Relaxed structures from a DFT study of these cases:
- the reaction O-H* + Hf(MeCp)2Me2 → O-Hf(MeCp)Me2* + MeCpH (Hf(MeCp)2Me2 = dimethylbis(methylcyclopentadienyl)hafnium) on amorphous HfO2 with 6.7 OH per nm²
- the reaction Hf(MeCp)2Me2 → Hf(MeCp)2Me* + Me* (Hf(MeCp)2Me2 = dimethylbis(methylcyclopentadienyl)hafnium) on amorphous HfO2 with 6.7 OH per nm²
- the reaction O-H* + Hf(MeCp)2Me2 → O-Hf(MeCp)2Me* + CH4 (Hf(MeCp)2Me2 = dimethylbis(methylcyclopentadienyl)hafnium) on amorphous HfO2 with 6.7 OH per nm²
- dimethylbis(methylcyclopentadienyl)hafnium adsorbed on amorphous HfO2 with 6.7 OH per nm²

They can include metastable forms and reference structures, such as a clean host or a free molecule. Learned potentials proposed many of the starting structures, and made any amorphous part.

A slab (C14H34Hf29O63), relaxed in r2SCAN+rVV10 with the first 49 atoms held:
140
Lattice="11.0452 0 0 -0.3012 10.8186 0 0 0 35" pbc="T T F"
H 3.936 6.808 6
O 4.146 7.474 6.655
H 0.503 1.544 7.021
H 2.618 3.776 7.006
O 1.034 0.885 7.479
O 1.971 3.436 7.627
H 6.892 8.544 7.691
O 1.544 9.102 7.87
O 9.528 8.735 8.066
Hf 3.057 7.979 8.209
H 4.377 10.627 8.22
O 2.018 6.307 8.3
O 4.565 9.685 8.312
O 6.901 8.256 8.61
Hf -0.088 9.996 8.558
O 10.165 4.413 8.75
Hf 2.333 1.742 8.914
O 4.261 1.958 8.916
Hf 1.026 4.792 8.981
H 6.879 6.044 8.958
O 9.872 0.572 9.287
O 6.962 5.309 9.578
O 7.57 2.533 9.751
Hf 8.725 8.243 9.782
O 1.72 0.124 9.932
Hf 5.617 9.168 10.042
O 1.548 3.061 10.13
Hf 8.717 4.309 10.109
O 3.958 7.954 10.117
Hf 5.618 2.347 10.356
O 9.403 6.454 10.39
O 10.53 9.066 10.431
O 5.564 0.263 10.567
Hf 8.797 1.012 10.78
O 7.66 9.826 10.836
O 0.983 5.385 10.872
O 5.046 4.194 10.951
O 6.887 7.56 10.973
O 9.74 2.813 11.216
Hf 6.206 5.764 11.69
O 1.466 8.172 11.661
Hf 0.732 10.249 11.7
Hf -0.152 6.857 11.828
Hf 0.517 3.438 11.92
O 7.726 4.499 11.956
O 4.279 2.08 12.061
O 6.846 1.814 12.203
Hf 3.387 7.977 12.179
O 5.192 9.052 12.168
O 9.971 0.159 12.245
O 0.987 1.481 12.342
O 4.171 6.112 12.33
O 2.798 10.166 12.542
Hf 5.167 0.302 12.639
O 10.296 5.036 12.59
Hf 4.021 4.005 12.759
O 9.399 8.088 12.791
Hf 7.373 8.707 12.76
O 2.085 3.869 13.168
O 6.726 6.888 13.472
O 6.683 10.461 13.531
Hf 7.47 3.117 13.619
O 5.761 4.235 13.612
O 0.454 9.898 13.723
O 0.393 6.863 13.913
Hf 10.78 1.06 13.974
O 8.85 1.713 14.233
O -0.081 3.153 14.234
O 3.021 8.11 14.247
O 4.389 0.195 14.511
Hf 10.22 5.144 14.572
Hf 10.153 8.58 14.739
O 8.277 4.694 14.794
Hf 2.244 10.079 14.752
H 5.792 4.856 14.929
O 7.941 8.753 14.855
O 3.201 5.196 15.02
O 1.548 1.225 15.085
O 6.557 1.869 15.126
Hf 7.921 0.15 15.202
Hf 1.859 3.32 15.165
O 3.888 2.856 15.338
Hf 7.419 6.686 15.378
Hf 1.931 6.799 15.373
O 9.644 10.501 15.355
O 9.46 6.825 15.618
O 0.741 5.051 15.822
O 5.882 5.293 15.85
O 0.983 8.606 15.86
Hf 4.915 1.293 16.102
O 6.114 10.587 16.629
O 3.089 10.654 16.701
Hf 4.186 4.655 16.803
H 9.44 1.941 16.885
H 6.018 9.65 16.885
O 6.649 7.618 16.978
H 0.377 0.27 17.2
O 2.954 6.445 17.177
O 2.313 3.624 17.268
H 8.797 0.376 17.495
H 2.487 10.679 17.454
O 5.004 2.771 17.641
H 8.278 4.169 17.565
H 1.651 4.265 17.556
H 9.976 4.679 17.563
H 6.061 7.109 17.557
C 8.852 1.457 17.668
H 7.851 1.892 17.705
H 9.039 9.08 17.936
H 3.171 6.924 17.981
H 10.529 8.153 18.044
C 9.063 4.643 18.16
C 0.467 0.203 18.274
H 8.765 5.682 18.342
O 4.926 5.502 18.493
H 5.263 2.753 18.563
C 9.867 8.82 18.604
H 1.717 1.977 18.775
H 5.698 5.18 18.963
C 1.167 1.109 19.113
C 10.631 10.011 19.081
H 9.444 8.262 19.44
C 9.296 3.94 19.455
Hf 9.837 1.439 19.697
H 0.45 4.128 19.746
H 7.258 3.291 20.061
C 10.538 3.794 20.12
H 7.877 10.007 20.073
C 8.309 3.38 20.3
C 1.017 0.657 20.45
C -0.076 10.304 20.424
C 8.266 0.133 20.619
H 7.288 0.627 20.579
H 1.446 1.114 21.328
H 10.663 9.723 21.282
C 10.305 3.184 21.384
C 8.921 2.935 21.493
H 8.143 10.694 21.669
H 0.006 2.969 22.133
H 8.422 2.456 22.32

A slab (C14H34Hf29O63), relaxed in r2SCAN+rVV10 with the first 49 atoms held:
140
Lattice="11.0452 0 0 -0.3012 10.8186 0 0 0 35" pbc="T T F"
H 3.936 6.808 6
O 4.146 7.474 6.655
H 0.503 1.544 7.021
H 2.618 3.776 7.006
O 1.034 0.885 7.479
O 1.971 3.436 7.627
H 6.892 8.544 7.691
O 1.544 9.102 7.87
O 9.528 8.735 8.066
Hf 3.057 7.979 8.209
H 4.377 10.627 8.22
O 2.018 6.307 8.3
O 4.565 9.685 8.312
O 6.901 8.256 8.61
Hf -0.088 9.996 8.558
O 10.165 4.413 8.75
Hf 2.333 1.742 8.914
O 4.261 1.958 8.916
Hf 1.026 4.792 8.981
H 6.879 6.044 8.958
O 9.872 0.572 9.287
O 6.962 5.309 9.578
O 7.57 2.533 9.751
Hf 8.725 8.243 9.782
O 1.72 0.124 9.932
Hf 5.617 9.168 10.042
O 1.548 3.061 10.13
Hf 8.717 4.309 10.109
O 3.958 7.954 10.117
Hf 5.618 2.347 10.356
O 9.403 6.454 10.39
O 10.53 9.066 10.431
O 5.564 0.263 10.567
Hf 8.797 1.012 10.78
O 7.66 9.826 10.836
O 0.983 5.385 10.872
O 5.046 4.194 10.951
O 6.887 7.56 10.973
O 9.74 2.813 11.216
Hf 6.206 5.764 11.69
O 1.466 8.172 11.661
Hf 0.732 10.249 11.7
Hf -0.152 6.857 11.828
Hf 0.517 3.438 11.92
O 7.726 4.499 11.956
O 4.279 2.08 12.061
O 6.846 1.814 12.203
Hf 3.387 7.977 12.179
O 5.192 9.052 12.168
O 9.965 0.162 12.253
O 0.984 1.478 12.337
O 4.176 6.114 12.332
O 2.796 10.17 12.544
Hf 5.166 0.302 12.636
O 10.288 5.041 12.584
Hf 4.031 4 12.77
O 9.401 8.089 12.796
Hf 7.379 8.703 12.755
O 2.09 3.887 13.154
O 6.735 6.887 13.472
O 6.691 10.461 13.521
Hf 7.482 3.122 13.609
O 5.778 4.248 13.61
O 0.449 9.896 13.724
O 0.39 6.866 13.918
Hf 10.784 1.061 13.984
O 8.853 1.715 14.238
O -0.073 3.159 14.201
O 3.012 8.109 14.245
O 4.407 0.168 14.515
Hf 10.223 5.154 14.566
Hf 2.242 10.084 14.748
O 8.286 4.689 14.816
Hf 10.154 8.589 14.751
H 5.801 4.864 14.925
O 7.937 8.756 14.854
O 3.196 5.207 15.018
O 1.574 1.229 15.055
O 6.559 1.873 15.107
Hf 1.862 3.323 15.141
Hf 7.924 0.139 15.184
O 3.894 2.862 15.267
Hf 7.42 6.694 15.383
Hf 1.928 6.802 15.376
O 9.637 10.506 15.367
O 9.461 6.829 15.631
O 0.734 5.039 15.823
O 5.883 5.305 15.847
O 0.981 8.615 15.869
Hf 4.91 1.323 16.075
O 6.147 10.645 16.657
O 3.097 10.667 16.699
H 10.252 3.315 16.823
Hf 4.19 4.668 16.8
H 6.037 9.711 16.914
O 6.65 7.624 16.983
H 7.832 2.272 17.218
O 2.353 3.579 17.235
O 2.946 6.45 17.173
C 10.043 2.398 17.35
C 8.763 1.828 17.541
H 2.513 10.654 17.461
O 5.032 2.798 17.596
H 1.695 4.182 17.603
H 6.08 7.107 17.573
C 10.993 1.567 17.999
H 1.016 1.726 18.004
H 3.125 6.88 18.013
H -0.021 5.088 18.247
C 8.93 0.655 18.323
H 5.552 2.85 18.407
O 4.884 5.506 18.505
H 8.486 6.093 18.518
H -0.174 9.357 18.474
C 10.308 0.476 18.581
H 8.137 0.007 18.668
H 7.175 3.85 18.948
H 5.503 5.075 19.099
C 10.64 10.113 19.233
C 10.845 4.793 19.274
C 8.683 6.177 19.588
H 6.824 2.277 19.728
Hf 9.597 2.679 19.746
H 0.528 10.381 19.731
C 7.401 3.207 19.807
H 1.558 3.51 19.798
H 9.007 7.206 19.765
C 9.735 5.22 20.04
H 9.981 9.661 19.974
C 0.626 3.972 20.091
H 7.744 6.034 20.123
H 7.096 3.728 20.719
H 8.896 0.438 21.302
C 9.867 4.637 21.325
C 0.019 3.889 21.364
C 9.584 1.271 21.482
H 10.56 0.83 21.716
H 9.159 4.743 22.134
H 0.387 3.326 22.207
H 9.249 1.791 22.386

A slab (C14H34Hf29O63), relaxed in r2SCAN+rVV10 with the first 49 atoms held:
140
Lattice="11.0452 0 0 -0.3012 10.8186 0 0 0 35" pbc="T T F"
H 3.936 6.808 6
O 4.146 7.474 6.655
H 0.503 1.544 7.021
H 2.618 3.776 7.006
O 1.034 0.885 7.479
O 1.971 3.436 7.627
H 6.892 8.544 7.691
O 1.544 9.102 7.87
O 9.528 8.735 8.066
Hf 3.057 7.979 8.209
H 4.377 10.627 8.22
O 2.018 6.307 8.3
O 4.565 9.685 8.312
O 6.901 8.256 8.61
Hf -0.088 9.996 8.558
O 10.165 4.413 8.75
Hf 2.333 1.742 8.914
O 4.261 1.958 8.916
Hf 1.026 4.792 8.981
H 6.879 6.044 8.958
O 9.872 0.572 9.287
O 6.962 5.309 9.578
O 7.57 2.533 9.751
Hf 8.725 8.243 9.782
O 1.72 0.124 9.932
Hf 5.617 9.168 10.042
O 1.548 3.061 10.13
Hf 8.717 4.309 10.109
O 3.958 7.954 10.117
Hf 5.618 2.347 10.356
O 9.403 6.454 10.39
O 10.53 9.066 10.431
O 5.564 0.263 10.567
Hf 8.797 1.012 10.78
O 7.66 9.826 10.836
O 0.983 5.385 10.872
O 5.046 4.194 10.951
O 6.887 7.56 10.973
O 9.74 2.813 11.216
Hf 6.206 5.764 11.69
O 1.466 8.172 11.661
Hf 0.732 10.249 11.7
Hf -0.152 6.857 11.828
Hf 0.517 3.438 11.92
O 7.726 4.499 11.956
O 4.279 2.08 12.061
O 6.846 1.814 12.203
Hf 3.387 7.977 12.179
O 5.192 9.052 12.168
O 9.969 0.162 12.25
O 0.986 1.48 12.339
O 4.176 6.114 12.331
O 2.797 10.167 12.544
Hf 5.17 0.302 12.637
O 10.291 5.042 12.587
Hf 4.028 4.001 12.761
O 9.402 8.09 12.793
Hf 7.378 8.703 12.757
O 2.09 3.883 13.16
O 6.739 6.884 13.475
O 6.688 10.46 13.521
Hf 7.48 3.121 13.611
O 5.771 4.243 13.607
O 0.451 9.897 13.724
O 0.393 6.869 13.92
Hf 10.784 1.063 13.984
O 8.849 1.711 14.229
O -0.075 3.159 14.208
O 3.011 8.108 14.248
O 4.397 0.178 14.513
Hf 10.221 5.156 14.569
Hf 10.151 8.588 14.746
Hf 2.239 10.083 14.747
O 8.286 4.684 14.812
H 5.798 4.859 14.918
O 7.941 8.758 14.851
O 3.195 5.207 15.026
O 1.571 1.232 15.063
O 6.549 1.87 15.103
Hf 7.926 0.138 15.189
Hf 1.861 3.328 15.15
O 3.892 2.865 15.304
Hf 7.415 6.693 15.388
Hf 1.924 6.803 15.383
O 9.641 10.505 15.364
O 9.457 6.832 15.623
O 0.734 5.042 15.824
O 5.882 5.298 15.841
O 0.981 8.616 15.873
Hf 4.91 1.311 16.079
O 6.125 10.613 16.634
H 9.961 3.291 16.723
O 3.091 10.661 16.702
Hf 4.191 4.669 16.801
O 6.594 7.662 16.94
H 6.02 9.669 16.866
H 7.662 2.068 17.226
O 2.94 6.442 17.192
C 9.859 2.36 17.256
O 2.336 3.605 17.26
C 8.637 1.683 17.49
H 6.027 7.141 17.53
H 2.496 10.662 17.456
O 5.045 2.792 17.613
H 1.671 4.229 17.58
C 10.883 1.646 17.906
H 0.889 1.897 17.897
H 3.188 6.924 17.984
H 7.741 4.321 18.054
C 8.923 0.544 18.292
H 9.238 5.192 18.34
H 0.025 9.495 18.42
C 10.312 0.513 18.541
H 5.409 2.813 18.501
O 4.949 5.529 18.472
H 7.899 10.641 18.643
C 8.494 4.544 18.822
H 5.773 5.23 18.867
C -0.268 10.224 19.184
H 8.022 5.15 19.604
H 6.675 1.648 19.733
Hf 9.336 2.627 19.658
H 0.645 10.59 19.659
H 10.185 9.7 19.936
H 1.38 2.983 20.041
H -0.031 5.241 20.377
C 7.396 1.888 20.524
C 0.506 3.098 20.664
C 10.816 4.291 20.852
H 7.493 0.976 21.123
H 6.944 2.643 21.179
C 10.935 2.087 21.446
H 0.21 1.06 21.529
H 8.775 5.94 21.664
C 9.755 4.036 21.754
C 9.833 2.671 22.117
H 7.756 4.637 22.283
C 8.772 5.035 22.27
H 9.156 2.162 22.786
H 9.022 5.321 23.296

A slab (C14H34Hf29O63), relaxed in r2SCAN+rVV10 with the first 49 atoms held:
140
Lattice="11.0452 0 0 -0.3012 10.8186 0 0 0 35" pbc="T T F"
H 3.936 6.808 6
O 4.146 7.474 6.655
H 0.503 1.544 7.021
H 2.618 3.776 7.006
O 1.034 0.885 7.479
O 1.971 3.436 7.627
H 6.892 8.544 7.691
O 1.544 9.102 7.87
O 9.528 8.735 8.066
Hf 3.057 7.979 8.209
H 4.377 10.627 8.22
O 2.018 6.307 8.3
O 4.565 9.685 8.312
O 6.901 8.256 8.61
Hf -0.088 9.996 8.558
O 10.165 4.413 8.75
Hf 2.333 1.742 8.914
O 4.261 1.958 8.916
Hf 1.026 4.792 8.981
H 6.879 6.044 8.958
O 9.872 0.572 9.287
O 6.962 5.309 9.578
O 7.57 2.533 9.751
Hf 8.725 8.243 9.782
O 1.72 0.124 9.932
Hf 5.617 9.168 10.042
O 1.548 3.061 10.13
Hf 8.717 4.309 10.109
O 3.958 7.954 10.117
Hf 5.618 2.347 10.356
O 9.403 6.454 10.39
O 10.53 9.066 10.431
O 5.564 0.263 10.567
Hf 8.797 1.012 10.78
O 7.66 9.826 10.836
O 0.983 5.385 10.872
O 5.046 4.194 10.951
O 6.887 7.56 10.973
O 9.74 2.813 11.216
Hf 6.206 5.764 11.69
O 1.466 8.172 11.661
Hf 0.732 10.249 11.7
Hf -0.152 6.857 11.828
Hf 0.517 3.438 11.92
O 7.726 4.499 11.956
O 4.279 2.08 12.061
O 6.846 1.814 12.203
Hf 3.387 7.977 12.179
O 5.192 9.052 12.168
O 9.966 0.162 12.252
O 0.984 1.478 12.338
O 4.175 6.113 12.331
O 2.798 10.17 12.543
Hf 5.165 0.302 12.636
O 10.29 5.039 12.586
Hf 4.027 4.003 12.767
O 9.4 8.089 12.793
Hf 7.376 8.701 12.756
O 2.088 3.878 13.158
O 6.734 6.885 13.473
O 6.689 10.46 13.522
Hf 7.479 3.121 13.613
O 5.772 4.241 13.613
O 0.452 9.896 13.723
O 0.393 6.865 13.914
Hf 10.784 1.06 13.984
O 8.852 1.713 14.24
O -0.075 3.156 14.21
O 3.018 8.111 14.243
O 4.404 0.178 14.515
Hf 10.222 5.148 14.568
Hf 10.154 8.585 14.744
Hf 2.243 10.086 14.747
O 8.284 4.689 14.815
H 5.795 4.868 14.925
O 7.937 8.753 14.854
O 3.199 5.202 15.015
O 1.573 1.226 15.059
O 6.563 1.872 15.118
Hf 1.859 3.32 15.149
Hf 7.925 0.137 15.184
O 3.889 2.86 15.293
Hf 7.423 6.691 15.386
Hf 1.933 6.801 15.369
O 9.639 10.502 15.358
O 9.464 6.828 15.623
O 0.738 5.046 15.819
O 5.879 5.309 15.846
O 0.983 8.613 15.864
Hf 4.913 1.319 16.084
O 6.138 10.632 16.648
O 3.099 10.661 16.7
Hf 4.19 4.663 16.803
H 6.03 9.697 16.906
O 6.668 7.614 16.996
H 10.295 3.488 17.166
O 2.332 3.612 17.247
O 2.952 6.456 17.167
H 7.879 2.348 17.272
C 10.08 2.494 17.53
H 1.671 4.25 17.543
H 2.512 10.652 17.461
C 8.806 1.881 17.574
O 5.021 2.794 17.608
H 6.098 7.097 17.586
H 3.148 6.895 17.998
C -0.023 1.581 18.077
H 1.041 1.754 18.15
H 10.809 5.509 18.068
H -0.026 9.375 18.076
C 8.969 0.602 18.171
H 5.522 2.827 18.433
H 7.878 10.72 18.398
C 10.341 0.403 18.452
O 4.882 5.503 18.508
H 9.137 5.736 18.583
C 10.173 5.713 18.931
C 10.668 9.959 18.935
H 5.47 5.071 19.131
H 7.156 3.729 19.229
H 10.412 6.725 19.273
H 9.958 9.349 19.495
H 6.761 2.027 19.62
H 1.298 3.777 19.589
H 0.482 10.156 19.58
Hf 9.523 2.357 19.928
C 7.33 2.91 19.94
C 10.374 4.728 20.039
C 0.447 3.879 20.246
H 6.959 3.221 20.92
H 8.46 10.652 20.976
C 9.511 4.55 21.152
H 8.573 5.063 21.297
C 9.372 0.652 21.368
C 0.268 3.184 21.465
H 10.343 0.222 21.641
H 0.942 2.452 21.883
C 10.088 3.606 22.028
H 8.912 0.991 22.302
H 9.659 3.248 22.95

A slab (C14H34Hf29O63), relaxed in r2SCAN+rVV10 with the first 49 atoms held:
140
Lattice="11.0452 0 0 -0.3012 10.8186 0 0 0 35" pbc="T T F"
H 3.936 6.808 6
O 4.146 7.474 6.655
H 0.503 1.544 7.021
H 2.618 3.776 7.006
O 1.034 0.885 7.479
O 1.971 3.436 7.627
H 6.892 8.544 7.691
O 1.544 9.102 7.87
O 9.528 8.735 8.066
Hf 3.057 7.979 8.209
H 4.377 10.627 8.22
O 2.018 6.307 8.3
O 4.565 9.685 8.312
O 6.901 8.256 8.61
Hf -0.088 9.996 8.558
O 10.165 4.413 8.75
Hf 2.333 1.742 8.914
O 4.261 1.958 8.916
Hf 1.026 4.792 8.981
H 6.879 6.044 8.958
O 9.872 0.572 9.287
O 6.962 5.309 9.578
O 7.57 2.533 9.751
Hf 8.725 8.243 9.782
O 1.72 0.124 9.932
Hf 5.617 9.168 10.042
O 1.548 3.061 10.13
Hf 8.717 4.309 10.109
O 3.958 7.954 10.117
Hf 5.618 2.347 10.356
O 9.403 6.454 10.39
O 10.53 9.066 10.431
O 5.564 0.263 10.567
Hf 8.797 1.012 10.78
O 7.66 9.826 10.836
O 0.983 5.385 10.872
O 5.046 4.194 10.951
O 6.887 7.56 10.973
O 9.74 2.813 11.216
Hf 6.206 5.764 11.69
O 1.466 8.172 11.661
Hf 0.732 10.249 11.7
Hf -0.152 6.857 11.828
Hf 0.517 3.438 11.92
O 7.726 4.499 11.956
O 4.279 2.08 12.061
O 6.846 1.814 12.203
Hf 3.387 7.977 12.179
O 5.192 9.052 12.168
O 9.962 0.163 12.257
O 0.984 1.483 12.341
O 4.175 6.115 12.336
O 2.793 10.179 12.544
Hf 5.155 0.299 12.633
O 10.294 5.04 12.593
Hf 7.384 8.701 12.745
Hf 4.035 3.988 12.792
O 9.407 8.093 12.794
O 2.083 3.909 13.154
O 6.744 6.891 13.469
O 6.694 10.463 13.493
Hf 7.488 3.131 13.602
O 5.794 4.273 13.604
O 0.451 9.908 13.729
O 0.392 6.871 13.92
Hf 10.783 1.063 13.982
O -0.076 3.157 14.223
O 3.007 8.117 14.247
O 8.859 1.728 14.257
O 4.434 0.126 14.523
Hf 10.232 5.158 14.576
Hf 10.157 8.602 14.749
O 8.294 4.701 14.809
O 7.942 8.767 14.841
Hf 2.246 10.089 14.766
H 5.813 4.879 14.907
O 3.207 5.228 15.027
O 1.553 1.236 15.07
O 6.557 1.873 15.077
O 3.902 2.859 15.143
Hf 1.863 3.33 15.14
Hf 7.897 0.145 15.153
Hf 7.431 6.709 15.376
Hf 1.921 6.81 15.38
O 9.626 10.522 15.388
O 9.472 6.845 15.625
O 0.749 5.032 15.828
O 5.891 5.325 15.833
O 0.983 8.626 15.866
Hf 4.894 1.362 16.047
H 9.794 2.828 16.724
O 6.166 10.691 16.661
O 3.069 10.756 16.706
Hf 4.2 4.722 16.794
H 6.052 9.762 16.937
O 6.648 7.652 16.963
O 2.472 3.5 17.195
O 2.962 6.485 17.17
H 2.712 0.109 17.394
O 5.154 2.873 17.537
H 9.484 0.32 17.606
C 9.218 2.53 17.59
H 6.071 7.15 17.558
H 0.86 1.228 17.666
H 7.491 5.097 17.71
H 1.81 3.902 17.772
H 9.239 5.343 17.816
C 9.033 1.2 18.042
H 6.001 2.925 17.997
H 3.111 6.924 18.01
C 8.382 4.886 18.312
H 0.204 4.64 18.4
C 8.536 3.411 18.464
O 4.893 5.571 18.504
C 0.901 1.051 18.746
H 0.473 10.791 18.899
H 1.9 1.331 19.102
H 5.498 5.096 19.076
C 8.25 1.247 19.214
H 8.247 5.383 19.275
C 0.27 4.311 19.444
C 7.951 2.61 19.481
H 1.325 4.316 19.749
H 7.923 0.396 19.792
Hf 10.41 2.288 19.825
H 10.834 5.103 20.032
H 7.373 2.982 20.317
H 9.762 9.647 20.923
H 0.473 9.759 21.034
C 10.586 10.023 21.532
H 1.857 1.353 21.565
C 10.793 0.68 21.753
C 0.826 1.602 21.765
C 9.618 1.413 22.04
H 8.623 1 22.107
C 0.321 2.886 22.062
H 0.895 3.795 22.13
C 9.965 2.774 22.218
H 9.283 3.582 22.441
H 10.556 9.492 22.487

A slab (C14H34Hf29O63), relaxed in r2SCAN+rVV10 with the first 49 atoms held:
140
Lattice="11.0452 0 0 -0.3012 10.8186 0 0 0 35" pbc="T T F"
H 3.936 6.808 6
O 4.146 7.474 6.655
H 0.503 1.544 7.021
H 2.618 3.776 7.006
O 1.034 0.885 7.479
O 1.971 3.436 7.627
H 6.892 8.544 7.691
O 1.544 9.102 7.87
O 9.528 8.735 8.066
Hf 3.057 7.979 8.209
H 4.377 10.627 8.22
O 2.018 6.307 8.3
O 4.565 9.685 8.312
O 6.901 8.256 8.61
Hf -0.088 9.996 8.558
O 10.165 4.413 8.75
Hf 2.333 1.742 8.914
O 4.261 1.958 8.916
Hf 1.026 4.792 8.981
H 6.879 6.044 8.958
O 9.872 0.572 9.287
O 6.962 5.309 9.578
O 7.57 2.533 9.751
Hf 8.725 8.243 9.782
O 1.72 0.124 9.932
Hf 5.617 9.168 10.042
O 1.548 3.061 10.13
Hf 8.717 4.309 10.109
O 3.958 7.954 10.117
Hf 5.618 2.347 10.356
O 9.403 6.454 10.39
O 10.53 9.066 10.431
O 5.564 0.263 10.567
Hf 8.797 1.012 10.78
O 7.66 9.826 10.836
O 0.983 5.385 10.872
O 5.046 4.194 10.951
O 6.887 7.56 10.973
O 9.74 2.813 11.216
Hf 6.206 5.764 11.69
O 1.466 8.172 11.661
Hf 0.732 10.249 11.7
Hf -0.152 6.857 11.828
Hf 0.517 3.438 11.92
O 7.726 4.499 11.956
O 4.279 2.08 12.061
O 6.846 1.814 12.203
Hf 3.387 7.977 12.179
O 5.192 9.052 12.168
O 9.966 0.163 12.255
O 0.989 1.483 12.347
O 4.175 6.114 12.333
O 2.791 10.175 12.542
Hf 5.157 0.3 12.631
O 10.297 5.04 12.594
Hf 7.383 8.699 12.748
Hf 4.033 3.99 12.789
O 9.408 8.093 12.796
O 2.082 3.911 13.155
O 6.74 6.892 13.47
O 6.69 10.461 13.495
Hf 7.49 3.133 13.602
O 5.793 4.267 13.6
O 0.449 9.909 13.731
O 0.391 6.874 13.923
Hf 10.784 1.062 13.984
O 8.859 1.723 14.248
O -0.075 3.156 14.223
O 3.009 8.118 14.247
O 4.419 0.151 14.514
Hf 10.235 5.16 14.578
O 8.294 4.707 14.797
Hf 10.157 8.6 14.754
O 7.945 8.768 14.843
Hf 2.248 10.082 14.761
H 5.816 4.876 14.904
O 3.214 5.237 15.025
O 1.547 1.232 15.092
O 6.564 1.875 15.087
O 3.898 2.859 15.147
Hf 1.866 3.329 15.14
Hf 7.899 0.144 15.153
Hf 7.435 6.701 15.38
Hf 1.923 6.807 15.384
O 9.629 10.525 15.404
O 9.475 6.842 15.634
O 0.755 5.034 15.824
O 5.899 5.319 15.828
O 0.988 8.631 15.866
Hf 4.901 1.363 16.046
H 9.976 2.797 16.612
O 6.157 10.669 16.646
O 3.111 10.713 16.702
Hf 4.209 4.732 16.794
H 6.034 9.74 16.915
O 6.682 7.623 16.988
O 2.457 3.528 17.196
O 2.953 6.482 17.179
H 0.659 0.533 17.533
C 9.305 2.685 17.453
O 5.132 2.873 17.542
H 2.538 10.735 17.477
H 9.051 0.475 17.579
H 6.101 7.115 17.577
H 1.787 3.964 17.74
C 8.778 1.46 17.931
H 5.987 2.965 17.984
H 3.095 6.921 18.021
H 9.007 4.776 18.156
C 8.787 3.724 18.258
O 4.933 5.597 18.476
C 0.726 0.603 18.612
H 0.388 4.808 18.608
H 2.371 2.07 18.925
C 7.948 1.724 19.047
H 5.593 5.149 19.009
C 7.96 3.133 19.242
C 1.628 1.411 19.35
H 9.874 10.023 19.307
H 6.173 0.585 19.38
C 10.653 10.733 19.546
C 0.4 4.272 19.566
Hf 10.342 2.311 19.68
C 7.163 0.721 19.826
H 7.346 10.562 19.822
H 7.458 3.65 20.047
H 1.424 4.279 19.951
H 10.854 4.913 20.239
C 1.37 1.233 20.73
C 0.307 0.306 20.844
H 7.026 1.038 20.86
H 2.264 2.94 21.688
C 9.592 2.576 21.778
H 10.612 10.789 21.772
C 2.114 1.872 21.856
H 9.024 3.506 21.884
H 3.102 1.418 21.967
H 8.946 1.767 22.135
H 10.435 2.632 22.475
H 1.585 1.748 22.801
